Relaxed structures from a DFT study of the Frank partial of interstitial type in SiC (F-43m)

They can include metastable forms and reference structures, such as a clean host or a free molecule. Learned potentials proposed many of the starting structures, and made any amorphous part.

A clean dipole's atoms and cell (156 C and 156 Si atoms, net moment 0.6 μB), relaxed in r2SCAN:
312
Lattice="16.0788 -16.3053 -0.1377 16.2627 16.3053 -0.23 0 0 6.1609" pbc="T T T"
C 20.79 7.383 -0.256
C 18.735 -10.436 -0.155
Si 20.563 -9.989 -0.171
C 20.581 -8.107 -0.183
Si 22.409 -7.68 -0.213
Si 16.984 -7.273 -0.162
C 22.416 -5.766 -0.205
C 17.004 -5.386 -0.167
Si 24.235 -5.333 -0.208
Si 18.824 -4.84 -0.175
C 24.265 -3.401 -0.17
C 18.859 -2.929 -0.167
Si 20.681 -2.383 -0.161
C 15.267 -0.303 -0.172
Si 17.085 0.301 -0.157
C 17.138 2.206 -0.172
C 22.641 2.272 -0.201
Si 18.965 2.838 -0.181
C 18.983 4.75 -0.208
C 13.511 4.81 -0.162
Si 15.337 5.379 -0.182
Si 20.78 5.461 -0.241
C 15.356 7.267 -0.193
Si 11.749 8.063 -0.155
Si 16.877 -14.731 -0.136
C 16.913 -12.86 -0.147
Si 18.696 -12.29 -0.14
C 20.68 -0.42 -0.094
Si 9.909 5.701 -0.127
C 9.922 7.615 -0.116
Si 4.388 -3.335 -0.041
C 4.198 -1.529 -0.032
Si 2.49 -0.927 -0.016
Si 22.472 0.164 -0.011
C 2.49 0.925 0.044
C 6.196 3.085 0.009
Si 5.952 1.264 0.191
C 7.313 0.069 0.875
Si 25.603 1.344 0.938
C 28.954 -1.526 1.134
Si 27.27 -0.857 1.102
C 27.364 0.955 1.067
Si 30.624 1.586 1.134
C 27.001 -3.818 1.213
Si 28.834 -3.371 1.18
Si 9.033 0.535 1.235
C 25.31 3.101 1.194
Si 27.045 3.917 1.164
Si 23.405 5.844 1.235
C 23.436 7.743 1.238
C 23.294 -8.404 1.316
C 25.123 -6.06 1.313
Si 21.533 -5.043 1.344
C 6.765 -1.108 1.282
C 12.55 -0.273 1.337
Si 21.701 2.897 1.335
C 21.702 4.863 1.296
Si 18.067 5.37 1.334
C 18.079 7.266 1.318
Si 19.873 7.961 1.289
C 14.47 9.783 1.336
C 19.874 9.852 1.281
Si 16.266 10.366 1.313
Si 21.636 10.654 1.253
C 16.257 12.235 1.301
Si 18.018 12.872 1.289
Si 16.241 15.374 1.29
C 16.061 -15.367 1.396
C 14.301 -12.848 1.385
Si 16.059 -12.227 1.392
C 21.44 -10.678 1.368
C 10.723 -10.549 1.416
C 16.064 -10.36 1.392
Si 12.485 -9.801 1.403
Si 17.86 -9.791 1.385
C 12.481 -7.922 1.403
C 17.875 -7.92 1.377
Si 8.902 -7.653 1.436
Si 19.695 -7.421 1.361
Si 14.272 -7.25 1.39
C 8.933 -5.751 1.434
C 19.713 -5.525 1.361
C 14.286 -5.359 1.383
Si 10.661 -4.855 1.399
Si 16.099 -4.746 1.375
C 21.558 -3.117 1.365
C 10.671 -2.896 1.375
C 16.13 -2.849 1.373
Si 23.374 -2.651 1.41
Si 17.955 -2.261 1.376
Si 12.485 -2.199 1.369
C 17.988 -0.35 1.393
Si 14.361 0.341 1.362
Si 19.795 0.266 1.422
C 14.39 2.249 1.374
C 19.884 2.193 1.363
C 8.926 2.525 1.406
Si 16.221 2.847 1.368
Si 10.754 3.046 1.394
C 16.249 4.744 1.356
C 10.79 4.975 1.405
Si 12.615 5.484 1.383
Si 7.206 5.99 1.449
C 12.637 7.38 1.379
Si 14.457 7.908 1.35
Si 9.036 8.335 1.436
Si 10.886 10.624 1.38
C 5.356 -3.786 1.491
Si 7.098 -2.886 1.451
C 1.689 -1.567 1.522
Si 4.963 -0.902 1.513
C 3.468 3.38 1.541
Si 5.316 3.76 1.544
C 23.287 -0.702 1.597
Si 3.319 1.541 1.597
C 4.981 0.889 1.7
Si 24.91 -0.177 2.358
C 26.334 -1.321 2.639
Si 28.125 1.581 2.625
Si 29.793 -0.911 2.675
C 29.823 0.947 2.664
C 27.957 3.405 2.695
Si 26.056 6.249 2.734
Si 26.124 -3.139 2.759
C 9.855 -0.251 2.796
Si 24.321 3.449 2.752
C 24.312 5.342 2.763
Si 20.78 5.461 2.839
C 20.79 7.383 2.824
Si 22.532 8.261 2.786
C 17.164 9.75 2.85
Si 18.945 10.406 2.827
C 18.908 12.263 2.825
Si 15.392 12.872 2.843
C 15.418 14.743 2.829
Si 16.877 -14.731 2.945
C 16.913 -12.86 2.934
Si 18.696 -12.29 2.941
Si 13.434 -12.232 2.927
C 13.399 -10.374 2.939
C 18.735 -10.436 2.926
Si 20.563 -9.989 2.909
Si 15.177 -9.736 2.933
C 20.581 -8.107 2.897
C 15.179 -7.861 2.929
Si 22.409 -7.68 2.867
Si 11.563 -7.352 2.947
Si 16.984 -7.273 2.918
C 22.416 -5.766 2.876
C 11.578 -5.438 2.938
C 17.004 -5.386 2.914
Si 24.235 -5.333 2.872
Si 18.824 -4.84 2.905
Si 13.374 -4.742 2.924
C 24.265 -3.401 2.911
C 18.859 -2.929 2.913
C 13.395 -2.834 2.911
Si 20.681 -2.383 2.92
Si 9.752 -2.293 2.91
Si 15.22 -2.207 2.912
C 15.267 -0.303 2.908
Si 17.085 0.301 2.924
Si 11.651 0.379 2.867
C 17.138 2.206 2.909
C 11.645 2.329 2.923
C 22.641 2.272 2.88
Si 18.965 2.838 2.899
Si 13.478 2.904 2.917
C 18.983 4.75 2.872
C 13.511 4.81 2.918
Si 15.337 5.379 2.898
C 15.356 7.267 2.887
Si 17.164 7.872 2.862
Si 11.749 8.063 2.926
C 11.766 9.943 2.914
Si 13.587 10.427 2.879
C 13.61 12.287 2.857
C 9.811 -8.173 2.97
C 6.292 -6.153 3.016
Si 8.028 -5.236 2.98
Si 4.388 -3.335 3.039
C 8.042 -3.321 2.979
C 4.198 -1.529 3.048
C 20.681 -0.42 2.986
Si 8.054 3.315 2.976
C 8.093 5.249 2.972
Si 9.909 5.701 2.954
C 9.922 7.615 2.965
Si 2.49 -0.927 3.064
Si 22.472 0.164 3.069
C 2.49 0.925 3.125
C 6.196 3.085 3.089
Si 5.952 1.264 3.271
C 7.313 0.069 3.956
Si 25.603 1.344 4.018
C 27.364 0.955 4.147
C 28.954 -1.526 4.214
Si 27.27 -0.857 4.182
Si 30.624 1.586 4.215
Si 27.045 3.917 4.245
C 27.001 -3.818 4.293
Si 28.834 -3.371 4.26
Si 9.033 0.535 4.316
C 25.31 3.101 4.275
Si 23.405 5.844 4.315
C 23.436 7.743 4.319
Si 21.636 10.654 4.334
C 21.44 -10.678 4.448
C 23.294 -8.404 4.396
Si 19.695 -7.421 4.442
C 25.123 -6.06 4.394
C 19.713 -5.525 4.441
Si 21.533 -5.043 4.425
C 21.558 -3.117 4.445
Si 12.485 -2.199 4.449
C 6.765 -1.108 4.363
C 12.55 -0.273 4.417
Si 14.361 0.341 4.442
C 19.884 2.193 4.443
Si 16.221 2.847 4.448
Si 21.701 2.897 4.416
C 16.249 4.744 4.436
C 21.702 4.863 4.377
Si 18.067 5.37 4.414
C 18.079 7.266 4.398
Si 14.457 7.908 4.431
Si 19.873 7.961 4.369
C 14.47 9.783 4.417
C 19.874 9.852 4.362
Si 16.266 10.366 4.393
C 16.257 12.235 4.382
Si 18.018 12.872 4.37
Si 16.241 15.374 4.371
C 16.061 -15.367 4.477
C 14.301 -12.848 4.465
Si 16.059 -12.227 4.473
C 10.723 -10.549 4.497
C 16.064 -10.36 4.472
Si 12.485 -9.801 4.483
Si 17.86 -9.791 4.466
C 12.481 -7.922 4.484
C 17.875 -7.92 4.457
Si 8.902 -7.653 4.516
Si 14.272 -7.25 4.471
C 8.933 -5.751 4.514
C 14.286 -5.359 4.464
Si 10.661 -4.855 4.48
Si 16.099 -4.746 4.456
Si 7.098 -2.886 4.531
C 10.671 -2.896 4.455
C 16.13 -2.849 4.453
Si 23.374 -2.651 4.49
Si 17.955 -2.261 4.457
C 17.988 -0.35 4.473
Si 19.795 0.266 4.503
C 14.39 2.249 4.454
C 8.926 2.525 4.486
Si 10.754 3.046 4.475
C 10.79 4.975 4.486
Si 12.615 5.484 4.464
Si 7.206 5.99 4.529
C 12.637 7.38 4.46
Si 9.036 8.335 4.516
Si 10.886 10.624 4.461
C 5.356 -3.786 4.571
C 1.689 -1.567 4.602
Si 4.963 -0.902 4.593
C 3.468 3.38 4.621
Si 5.316 3.76 4.624
C 23.287 -0.702 4.678
Si 3.319 1.541 4.678
C 4.981 0.889 4.781
Si 24.91 -0.177 5.438
C 26.334 -1.321 5.719
C 29.823 0.947 5.745
Si 28.125 1.581 5.705
Si 26.124 -3.139 5.84
Si 29.793 -0.911 5.756
Si 24.321 3.449 5.833
C 27.957 3.405 5.775
C 24.312 5.342 5.844
Si 26.056 6.249 5.814
C 9.855 -0.251 5.876
Si 11.651 0.379 5.947
Si 17.164 7.872 5.942
Si 22.532 8.261 5.866
C 17.164 9.75 5.93
Si 18.945 10.406 5.907
C 13.61 12.287 5.938
C 18.908 12.263 5.906
Si 15.392 12.872 5.923
C 15.418 14.743 5.909
Si 13.434 -12.232 6.008
C 13.399 -10.374 6.02
Si 15.177 -9.736 6.013
C 15.179 -7.861 6.009
Si 11.563 -7.352 6.027
C 11.578 -5.438 6.019
Si 13.374 -4.742 6.005
C 13.395 -2.834 5.992
Si 9.752 -2.293 5.991
Si 15.22 -2.207 5.993
C 11.645 2.329 6.004
Si 13.478 2.904 5.997
C 11.766 9.943 5.995
Si 13.587 10.427 5.96
C 9.811 -8.173 6.051
C 6.292 -6.153 6.097
Si 8.028 -5.236 6.06
C 8.042 -3.321 6.06
Si 8.054 3.315 6.057
C 8.093 5.249 6.052

A clean dipole's atoms and cell (156 C and 156 Si atoms), relaxed in r2SCAN with forces of up to 0.10 eV/Å left:
312
Lattice="16.0793 -16.3056 0.0276 16.2614 16.3056 -0.0827 0 0 6.1609" pbc="T T T"
Si 13.359 10.431 -0.057
C 20.355 -8.105 0.023
C 14.953 -7.858 0.011
Si 22.183 -7.677 0.043
Si 11.337 -7.349 0.013
Si 16.757 -7.27 0.017
C 11.351 -5.434 0.034
C 16.777 -5.383 0.038
Si 7.801 -5.233 0.018
Si 18.598 -4.837 0.047
Si 13.147 -4.739 0.04
C 7.815 -3.318 0.019
C 16.911 2.209 0.046
C 22.414 2.276 0.033
Si 18.738 2.842 0.039
Si 13.251 2.907 0.044
Si 7.828 3.318 0.017
C 13.284 4.814 0.02
C 18.756 4.753 -0.001
C 7.866 5.253 0.025
Si 15.11 5.383 0.007
Si 20.552 5.464 -0.023
Si 9.681 5.705 0.028
C 15.128 7.27 -0.021
C 20.563 7.386 -0.048
C 9.695 7.619 0.019
Si 16.937 7.876 -0.037
Si 11.521 8.067 -0.006
C 11.539 9.947 -0.031
C 22.19 -5.763 0.052
Si 24.009 -5.33 0.065
C 24.037 -3.398 0.096
C 18.632 -2.926 0.066
C 13.168 -2.831 0.063
Si 20.454 -2.38 0.084
Si 9.525 -2.289 0.076
Si 14.993 -2.204 0.063
C 20.454 -0.417 0.144
C 15.04 -0.3 0.079
Si 16.858 0.304 0.08
Si 11.424 0.383 0.115
C 11.418 2.333 0.054
C 9.628 -0.247 0.19
Si 22.246 0.167 0.231
Si 25.376 1.346 1.189
C 4.754 0.892 1.297
C 27.138 0.959 1.318
C 28.725 -1.523 1.403
Si 27.042 -0.852 1.366
Si 3.093 1.544 1.397
Si 30.397 1.589 1.374
C 25.082 3.105 1.438
Si 26.818 3.92 1.417
C 16.029 12.239 1.44
Si 17.789 12.875 1.433
C 17.723 14.741 1.401
Si 16.013 15.378 1.39
C 15.835 -15.364 1.463
C 19.321 -12.922 1.491
C 14.075 -12.845 1.493
Si 15.833 -12.224 1.498
C 21.214 -10.675 1.535
C 10.497 -10.546 1.527
C 15.838 -10.357 1.524
Si 12.259 -9.798 1.529
Si 17.634 -9.788 1.529
C 12.255 -7.919 1.549
C 5.129 -3.783 1.526
C 26.773 -3.815 1.494
Si 28.606 -3.367 1.467
Si 4.736 -0.899 1.492
Si 5.09 3.763 1.46
C 21.474 4.867 1.519
Si 17.839 5.374 1.536
Si 23.178 5.847 1.471
C 17.851 7.27 1.507
C 12.409 7.384 1.536
C 23.208 7.746 1.471
Si 14.229 7.911 1.516
Si 19.645 7.964 1.49
C 14.242 9.787 1.486
C 19.646 9.856 1.469
Si 16.038 10.369 1.472
Si 10.659 10.628 1.509
Si 21.408 10.657 1.462
C 23.068 -8.401 1.585
C 17.649 -7.917 1.554
Si 8.676 -7.65 1.55
Si 19.469 -7.418 1.565
Si 14.045 -7.247 1.555
C 24.896 -6.057 1.594
C 8.706 -5.748 1.559
C 19.487 -5.522 1.584
C 14.059 -5.356 1.576
Si 21.306 -5.041 1.594
Si 10.434 -4.852 1.578
Si 15.872 -4.742 1.581
C 21.332 -3.114 1.614
Si 6.871 -2.883 1.551
C 10.444 -2.892 1.609
C 15.903 -2.846 1.6
Si 17.728 -2.258 1.608
Si 12.257 -2.195 1.608
C 12.323 -0.27 1.645
C 17.762 -0.347 1.629
Si 14.134 0.344 1.62
C 19.658 2.196 1.587
C 14.163 2.253 1.589
C 8.699 2.529 1.584
Si 15.994 2.85 1.58
Si 21.474 2.9 1.565
Si 10.527 3.05 1.585
C 16.022 4.748 1.55
C 10.563 4.979 1.57
Si 12.387 5.488 1.557
Si 6.979 5.993 1.554
Si 8.808 8.338 1.562
Si 23.147 -2.649 1.668
C 6.537 -1.105 1.718
Si 19.569 0.269 1.658
C 23.062 -0.701 1.844
Si 8.806 0.54 1.751
C 7.086 0.074 2.116
Si 24.683 -0.173 2.612
Si 5.726 1.267 2.808
C 26.105 -1.317 2.904
Si 29.565 -0.907 2.942
C 2.263 0.928 2.948
C 29.596 0.95 2.908
Si 27.899 1.585 2.875
C 27.73 3.409 2.948
C 15.189 14.746 2.933
Si 16.651 -14.728 3.002
C 16.687 -12.857 3.035
Si 18.47 -12.288 3.035
Si 13.208 -12.229 3.037
Si 25.897 -3.135 3.035
C 3.97 -1.526 3.037
Si 2.263 -0.924 3.02
C 5.97 3.088 2.993
Si 24.094 3.452 2.995
C 24.084 5.345 3.003
Si 25.829 6.252 2.99
C 20.563 7.386 3.032
Si 16.937 7.876 3.044
Si 22.305 8.264 3.013
C 16.936 9.754 3.016
C 11.539 9.947 3.049
Si 13.359 10.431 3.023
Si 18.717 10.409 3.006
C 13.381 12.291 2.984
C 18.679 12.267 2.98
Si 15.164 12.876 2.974
C 13.173 -10.37 3.064
C 18.509 -10.433 3.066
Si 20.337 -9.986 3.079
Si 14.951 -9.733 3.069
C 9.584 -8.17 3.088
C 20.355 -8.105 3.103
C 14.953 -7.858 3.091
Si 22.183 -7.677 3.123
Si 11.337 -7.349 3.093
Si 16.757 -7.27 3.098
C 6.065 -6.15 3.087
C 22.19 -5.763 3.133
C 11.351 -5.434 3.114
C 16.777 -5.383 3.118
Si 24.009 -5.33 3.146
Si 7.801 -5.233 3.099
Si 18.598 -4.837 3.127
Si 13.147 -4.739 3.12
Si 4.161 -3.332 3.059
C 7.815 -3.318 3.1
C 18.632 -2.926 3.147
C 13.168 -2.831 3.143
Si 14.993 -2.204 3.143
C 16.911 2.209 3.126
C 11.418 2.333 3.134
C 22.414 2.276 3.113
Si 18.738 2.842 3.12
Si 13.251 2.907 3.124
Si 7.828 3.318 3.098
C 13.284 4.814 3.101
C 18.756 4.753 3.08
C 7.866 5.253 3.106
Si 15.11 5.383 3.087
Si 20.552 5.464 3.057
Si 9.681 5.705 3.108
C 15.128 7.27 3.06
C 9.695 7.619 3.1
Si 11.521 8.067 3.075
C 24.037 -3.398 3.176
Si 20.454 -2.38 3.164
Si 9.525 -2.289 3.156
C 20.454 -0.417 3.225
C 15.04 -0.3 3.159
Si 16.858 0.304 3.16
Si 11.424 0.382 3.196
C 9.628 -0.247 3.27
Si 22.246 0.167 3.312
Si 25.376 1.346 4.27
Si 27.042 -0.852 4.446
C 4.754 0.892 4.378
C 27.138 0.959 4.399
C 15.835 -15.364 4.544
Si 28.606 -3.367 4.548
C 28.725 -1.523 4.483
Si 3.093 1.544 4.478
Si 30.397 1.589 4.455
C 25.082 3.105 4.519
Si 5.09 3.763 4.541
Si 26.818 3.92 4.497
C 19.646 9.856 4.549
Si 21.408 10.657 4.542
C 16.029 12.239 4.52
Si 17.789 12.875 4.514
C 17.723 14.741 4.481
Si 16.013 15.378 4.471
C 19.321 -12.922 4.571
C 14.075 -12.845 4.573
Si 15.833 -12.224 4.579
C 21.214 -10.675 4.616
C 10.497 -10.546 4.608
C 15.838 -10.357 4.604
Si 12.259 -9.798 4.609
Si 17.634 -9.788 4.61
C 12.255 -7.919 4.63
C 17.649 -7.917 4.634
Si 8.676 -7.65 4.631
Si 19.469 -7.418 4.646
Si 14.045 -7.247 4.635
C 8.706 -5.748 4.64
C 5.129 -3.783 4.606
C 26.773 -3.815 4.575
Si 6.871 -2.883 4.631
Si 4.736 -0.899 4.572
Si 21.474 2.9 4.646
C 16.022 4.748 4.631
C 21.474 4.867 4.599
Si 17.839 5.374 4.616
Si 12.387 5.488 4.638
Si 23.178 5.847 4.552
Si 6.979 5.993 4.635
C 17.851 7.27 4.587
C 12.409 7.384 4.616
C 23.208 7.746 4.552
Si 14.229 7.911 4.597
Si 19.645 7.964 4.571
Si 8.808 8.338 4.642
C 14.242 9.787 4.567
Si 16.038 10.369 4.552
Si 10.659 10.628 4.589
C 23.068 -8.401 4.666
C 24.896 -6.057 4.675
C 19.487 -5.522 4.665
C 14.059 -5.356 4.656
Si 21.306 -5.041 4.675
Si 10.434 -4.852 4.658
Si 15.872 -4.742 4.662
C 21.332 -3.114 4.694
C 10.444 -2.892 4.689
C 15.903 -2.846 4.681
Si 23.148 -2.65 4.749
Si 17.728 -2.258 4.689
Si 12.257 -2.195 4.689
C 12.323 -0.27 4.725
C 17.762 -0.347 4.709
Si 14.134 0.344 4.7
Si 19.569 0.269 4.739
C 19.658 2.196 4.668
C 14.163 2.253 4.669
C 8.699 2.529 4.665
Si 15.994 2.85 4.661
Si 10.527 3.05 4.666
C 10.563 4.979 4.65
C 6.537 -1.105 4.798
Si 8.806 0.54 4.832
C 23.063 -0.7 4.924
C 7.086 0.074 5.197
Si 24.683 -0.173 5.693
Si 5.726 1.267 5.888
C 26.106 -1.317 5.984
Si 29.565 -0.907 6.022
C 2.263 0.928 6.028
C 29.596 0.95 5.988
Si 27.899 1.585 5.955
C 27.73 3.409 6.028
C 15.189 14.746 6.014
Si 16.651 -14.728 6.083
C 16.687 -12.857 6.115
Si 18.47 -12.288 6.115
Si 13.208 -12.229 6.118
C 13.173 -10.37 6.145
C 18.509 -10.433 6.146
Si 14.951 -9.733 6.149
Si 4.161 -3.332 6.14
Si 25.897 -3.135 6.115
C 3.971 -1.526 6.118
Si 2.263 -0.924 6.101
C 5.97 3.088 6.073
Si 24.094 3.452 6.075
C 24.084 5.345 6.083
Si 25.829 6.252 6.071
Si 22.305 8.264 6.094
C 16.936 9.754 6.096
Si 18.717 10.409 6.086
C 13.381 12.291 6.065
C 18.679 12.267 6.06
Si 15.164 12.876 6.054
Si 20.337 -9.986 6.159
C 9.584 -8.17 6.168
C 6.065 -6.15 6.168
